Relaxed crystal structures

Rh2GaSi (P21/m), relaxed in r2SCAN:
{"group": "P2_1/m", "cell": {"a": 5.736, "b": 2.971, "c": 6.639, "beta": 90.8}, "sites": [["Rh", "2e", 0.0075, 0.25, 0.226], ["Rh", "2e", 0.5079, 0.25, 0.3097], ["Si", "2e", 0.1958, 0.25, 0.5541], ["Ga", "2e", 0.6974, 0.25, 0.9552]]}

Rh2PbSi (Pmmn), relaxed in r2SCAN:
{"group": "Pmmn", "origin": 2, "cell": {"a": 3.671, "b": 5.74, "c": 6.539}, "sites": [["Rh", "4e", 0.25, 0.0048, 0.1832], ["Pb", "2a", 0.25, 0.25, 0.5692], ["Si", "2b", 0.25, 0.75, 0.8985]]}

Rh3SnSi2 (Cmcm), relaxed in r2SCAN:
{"group": "Cmcm", "cell": {"a": 3.722, "b": 17.931, "c": 5.656}, "sites": [["Rh", "4a", 0, 0, 0], ["Rh", "8f", 0, 0.3577, 0.004], ["Sn", "4c", 0, 0.2233, 0.25], ["Si", "4c", 0, 0.539, 0.25], ["Si", "4c", 0, 0.8866, 0.25]]}

Rh2TlSi (Pmmn), relaxed in r2SCAN:
{"group": "Pmmn", "origin": 2, "cell": {"a": 3.544, "b": 5.777, "c": 6.632}, "sites": [["Rh", "4e", 0.25, 0.0024, 0.1826], ["Tl", "2a", 0.25, 0.25, 0.556], ["Si", "2b", 0.25, 0.75, 0.8995]]}
